Relaxed structures from a DFT study of C on Al's site next to Hf on Al's site in Al2O3 (R-3c)

They can include metastable forms, forms that only their symmetry keeps from distorting, and reference structures, such as a clean host or a free molecule. Many lattices were held, and may come from another functional. Learned potentials proposed many of the starting structures, and made any amorphous part.

A supercell with the defect (30 Al, 1 C, 1 Hf and 48 O atoms, charge +2), relaxed in r2SCAN:
80
Lattice="4.7596 8.2438 0 9.5191 0 0 4.7596 -2.7479 -8.6642" pbc="T T T"
Al 14.168 0.047 -8.424
Al 9.61 0.07 -8.424
Al 11.91 4.005 -8.424
Al 16.655 4.122 -8.424
O 5.47 -1.339 -7.622
O 12.555 -0.114 -7.569
O 7.998 0.052 -7.623
O 10.276 1.548 -7.569
O 12.855 2.689 -7.569
O 8.098 2.806 -7.573
O 15.034 3.947 -7.572
O 12.698 5.41 -7.622
O 17.313 5.615 -7.572
O 10.375 -1.378 -7.539
O 15.039 1.436 -7.54
O 10.271 4.066 -7.54
Al 7.225 1.416 -6.799
Al 14.267 5.399 -6.798
Al 9.436 5.552 -6.798
Al 11.896 1.374 -6.719
Al 11.841 -1.361 -6.257
Al 14.291 2.694 -6.256
Al 9.555 2.788 -6.256
O 4.011 -1.51 -5.391
C 7.136 -1.374 -5.395
O 8.434 -1.386 -5.379
O 6.498 -0.244 -5.379
O 11.129 0.123 -5.403
O 13.365 1.334 -5.403
O 8.583 1.4 -5.391
O 6.433 2.555 -5.412
O 11.197 2.663 -5.403
O 13.576 4.23 -5.391
O 8.844 4.294 -5.412
O 15.652 5.515 -5.412
O 11.237 5.752 -5.378
Al 7.136 4.122 -4.593
Al 4.69 -0.04 -4.525
Al 9.515 0.077 -4.526
Al 11.963 4.085 -4.526
Al 11.896 1.374 -4.074
Al 7.192 1.452 -4.018
Al 14.315 5.408 -4.018
Al 9.421 5.505 -4.018
O 5.52 1.217 -3.315
O 7.902 2.916 -3.256
O 5.707 4.062 -3.257
O 10.46 4.175 -3.316
O 7.799 5.389 -3.256
O 14.947 6.974 -3.316
O 3.285 -0.011 -3.24
O 8.038 0.023 -3.236
O 10.242 1.279 -3.239
O 12.64 2.854 -3.239
O 12.654 5.39 -3.236
O 10.234 6.954 -3.235
Al 4.786 2.708 -2.413
Al 9.536 2.793 -2.413
Al 7.088 6.864 -2.413
Al 11.896 6.87 -2.362
Al 4.763 -0.051 -1.919
Al 9.47 0.02 -1.919
Al 7.137 4.121 -1.913
Al 11.937 4.152 -1.919
O 1.589 -0.209 -1.146
O 6.398 -0.129 -1.076
O 4.141 1.482 -1.146
O 8.75 1.513 -1.112
O 6.244 2.744 -1.082
O 10.92 2.849 -1.145
O 4.072 4.028 -1.112
O 8.776 4.036 -1.082
O 6.391 5.584 -1.082
O 11.186 5.606 -1.077
O 8.589 6.823 -1.112
O 13.346 6.887 -1.076
Al 7.122 1.357 -0.244
Al 4.749 5.517 -0.244
Al 9.538 5.492 -0.243
Hf 2.376 1.374 -0.08

A supercell with the defect (30 Al, 1 C, 1 Hf and 48 O atoms, charge +2), relaxed in HSE06:
80
Lattice="4.7596 8.2438 0 9.5191 0 0 4.7596 -2.7479 -8.6642" pbc="T T T"
Al 14.167 0.047 -8.422
Al 9.611 0.071 -8.423
Al 11.91 4.003 -8.422
Al 16.655 4.122 -8.423
O 5.472 -1.34 -7.628
O 12.554 -0.115 -7.568
O 7.996 0.05 -7.629
O 10.277 1.549 -7.568
O 12.856 2.688 -7.568
O 8.099 2.806 -7.574
O 15.034 3.946 -7.573
O 12.698 5.413 -7.627
O 17.313 5.615 -7.573
O 10.375 -1.379 -7.54
O 15.04 1.436 -7.54
O 10.271 4.066 -7.54
Al 7.227 1.415 -6.803
Al 14.265 5.398 -6.802
Al 9.435 5.553 -6.802
Al 11.896 1.374 -6.719
Al 11.84 -1.361 -6.256
Al 14.292 2.693 -6.255
Al 9.556 2.789 -6.256
O 4.012 -1.51 -5.392
C 7.136 -1.373 -5.389
O 8.428 -1.386 -5.376
O 6.501 -0.25 -5.376
O 11.128 0.122 -5.403
O 13.365 1.334 -5.403
O 8.583 1.4 -5.392
O 6.434 2.555 -5.413
O 11.197 2.664 -5.403
O 13.576 4.231 -5.392
O 8.844 4.295 -5.413
O 15.65 5.514 -5.413
O 11.24 5.758 -5.375
Al 7.136 4.122 -4.595
Al 4.69 -0.041 -4.525
Al 9.514 0.078 -4.526
Al 11.964 4.085 -4.525
Al 11.896 1.374 -4.074
Al 7.192 1.453 -4.016
Al 14.316 5.408 -4.016
Al 9.42 5.505 -4.016
O 5.52 1.216 -3.315
O 7.902 2.917 -3.257
O 5.708 4.061 -3.257
O 10.461 4.175 -3.316
O 7.798 5.389 -3.257
O 14.946 6.975 -3.316
O 3.284 -0.011 -3.24
O 8.038 0.025 -3.234
O 10.242 1.279 -3.239
O 12.64 2.854 -3.239
O 12.655 5.389 -3.234
O 10.232 6.954 -3.234
Al 4.785 2.707 -2.414
Al 9.537 2.793 -2.414
Al 7.086 6.865 -2.414
Al 11.896 6.87 -2.363
Al 4.763 -0.052 -1.917
Al 9.469 0.02 -1.918
Al 7.137 4.121 -1.912
Al 11.938 4.153 -1.917
O 1.588 -0.208 -1.146
O 6.398 -0.129 -1.076
O 4.14 1.481 -1.146
O 8.75 1.514 -1.113
O 6.243 2.744 -1.081
O 10.921 2.848 -1.146
O 4.073 4.028 -1.113
O 8.777 4.035 -1.082
O 6.391 5.585 -1.081
O 11.187 5.607 -1.077
O 8.589 6.823 -1.112
O 13.345 6.887 -1.076
Al 7.122 1.357 -0.246
Al 4.749 5.518 -0.245
Al 9.539 5.491 -0.245
Hf 2.377 1.374 -0.083

A supercell with the defect (30 Al, 1 C, 1 Hf and 48 O atoms, charge +2), relaxed in PBEsol:
80
Lattice="4.7596 8.2438 0 9.5191 0 0 4.7596 -2.7479 -8.6642" pbc="T T T"
Al 14.17 0.047 -8.425
Al 9.609 0.068 -8.425
Al 11.909 4.007 -8.425
Al 16.655 4.122 -8.42
O 5.478 -1.334 -7.614
O 12.555 -0.116 -7.57
O 7.999 0.042 -7.615
O 10.275 1.549 -7.57
O 12.856 2.689 -7.57
O 8.097 2.803 -7.571
O 15.033 3.948 -7.569
O 12.689 5.415 -7.613
O 17.315 5.615 -7.57
O 10.377 -1.378 -7.54
O 15.038 1.437 -7.539
O 10.271 4.064 -7.539
Al 7.221 1.41 -6.797
Al 14.264 5.406 -6.796
Al 9.443 5.551 -6.796
Al 11.896 1.374 -6.721
Al 11.846 -1.362 -6.255
Al 14.29 2.698 -6.254
Al 9.552 2.784 -6.254
O 4.012 -1.511 -5.391
C 7.136 -1.373 -5.4
O 8.438 -1.391 -5.384
O 6.5 -0.238 -5.384
O 11.131 0.123 -5.403
O 13.363 1.336 -5.403
O 8.582 1.4 -5.391
O 6.432 2.553 -5.412
O 11.196 2.661 -5.403
O 13.576 4.231 -5.391
O 8.846 4.294 -5.413
O 15.65 5.517 -5.412
O 11.231 5.751 -5.384
Al 7.136 4.122 -4.6
Al 4.693 -0.038 -4.53
Al 9.515 0.074 -4.531
Al 11.96 4.087 -4.53
Al 11.896 1.374 -4.071
Al 7.191 1.45 -4.016
Al 14.314 5.41 -4.016
Al 9.422 5.505 -4.016
O 5.518 1.215 -3.313
O 7.902 2.919 -3.259
O 5.709 4.06 -3.259
O 10.463 4.174 -3.315
O 7.795 5.388 -3.259
O 14.946 6.978 -3.314
O 3.286 -0.01 -3.238
O 8.038 0.02 -3.239
O 10.242 1.278 -3.237
O 12.639 2.855 -3.237
O 12.652 5.391 -3.238
O 10.236 6.956 -3.238
Al 4.786 2.708 -2.416
Al 9.535 2.793 -2.416
Al 7.088 6.864 -2.416
Al 11.896 6.87 -2.366
Al 4.761 -0.05 -1.917
Al 9.471 0.021 -1.917
Al 7.136 4.122 -1.914
Al 11.937 4.15 -1.917
O 1.592 -0.209 -1.141
O 6.398 -0.13 -1.075
O 4.139 1.484 -1.142
O 8.751 1.515 -1.113
O 6.244 2.743 -1.084
O 10.919 2.846 -1.141
O 4.074 4.026 -1.113
O 8.778 4.036 -1.085
O 6.39 5.585 -1.085
O 11.187 5.607 -1.076
O 8.587 6.823 -1.112
O 13.345 6.888 -1.075
Al 7.122 1.357 -0.245
Al 4.749 5.518 -0.244
Al 9.539 5.491 -0.244
Hf 2.376 1.374 -0.078

A supercell with the defect (30 Al, 1 C, 1 Hf and 48 O atoms, charge +2), relaxed in RPBE:
80
Lattice="4.7596 8.2438 0 9.5191 0 0 4.7596 -2.7479 -8.6642" pbc="T T T"
Al 14.168 0.049 -8.423
Al 9.612 0.069 -8.424
Al 11.908 4.004 -8.423
Al 16.655 4.122 -8.42
O 5.474 -1.331 -7.61
O 12.555 -0.112 -7.569
O 8.004 0.045 -7.61
O 10.278 1.547 -7.569
O 12.853 2.688 -7.569
O 8.094 2.804 -7.57
O 15.035 3.951 -7.568
O 12.689 5.409 -7.608
O 17.317 5.611 -7.569
O 10.372 -1.378 -7.538
O 15.041 1.433 -7.538
O 10.273 4.069 -7.538
Al 7.221 1.409 -6.795
Al 14.264 5.406 -6.795
Al 9.444 5.551 -6.795
Al 11.896 1.374 -6.719
Al 11.846 -1.362 -6.254
Al 14.29 2.698 -6.253
Al 9.552 2.785 -6.254
O 4.009 -1.507 -5.39
C 7.136 -1.373 -5.406
O 8.442 -1.39 -5.392
O 6.497 -0.236 -5.393
O 11.128 0.119 -5.403
O 13.368 1.335 -5.403
O 8.587 1.401 -5.39
O 6.431 2.557 -5.412
O 11.194 2.665 -5.403
O 13.575 4.226 -5.39
O 8.844 4.291 -5.412
O 15.655 5.515 -5.412
O 11.23 5.747 -5.393
Al 7.136 4.122 -4.602
Al 4.693 -0.038 -4.53
Al 9.515 0.073 -4.53
Al 11.96 4.086 -4.53
Al 11.896 1.374 -4.071
Al 7.193 1.452 -4.016
Al 14.315 5.408 -4.016
Al 9.42 5.506 -4.016
O 5.521 1.218 -3.315
O 7.906 2.917 -3.259
O 5.705 4.058 -3.259
O 10.459 4.175 -3.316
O 7.796 5.392 -3.258
O 14.947 6.974 -3.316
O 3.281 -0.01 -3.237
O 8.034 0.021 -3.238
O 10.244 1.281 -3.236
O 12.641 2.851 -3.236
O 12.654 5.394 -3.238
O 10.238 6.952 -3.238
Al 4.786 2.707 -2.416
Al 9.537 2.794 -2.415
Al 7.085 6.864 -2.416
Al 11.896 6.87 -2.366
Al 4.762 -0.052 -1.917
Al 9.469 0.021 -1.917
Al 7.136 4.122 -1.914
Al 11.939 4.152 -1.917
O 1.586 -0.209 -1.142
O 6.396 -0.127 -1.075
O 4.143 1.48 -1.143
O 8.749 1.512 -1.112
O 6.248 2.743 -1.084
O 10.921 2.851 -1.142
O 4.071 4.029 -1.112
O 8.776 4.04 -1.085
O 6.387 5.581 -1.084
O 11.185 5.604 -1.076
O 8.591 6.823 -1.111
O 13.348 6.887 -1.075
Al 7.122 1.356 -0.244
Al 4.748 5.518 -0.243
Al 9.539 5.492 -0.243
Hf 2.376 1.374 -0.078
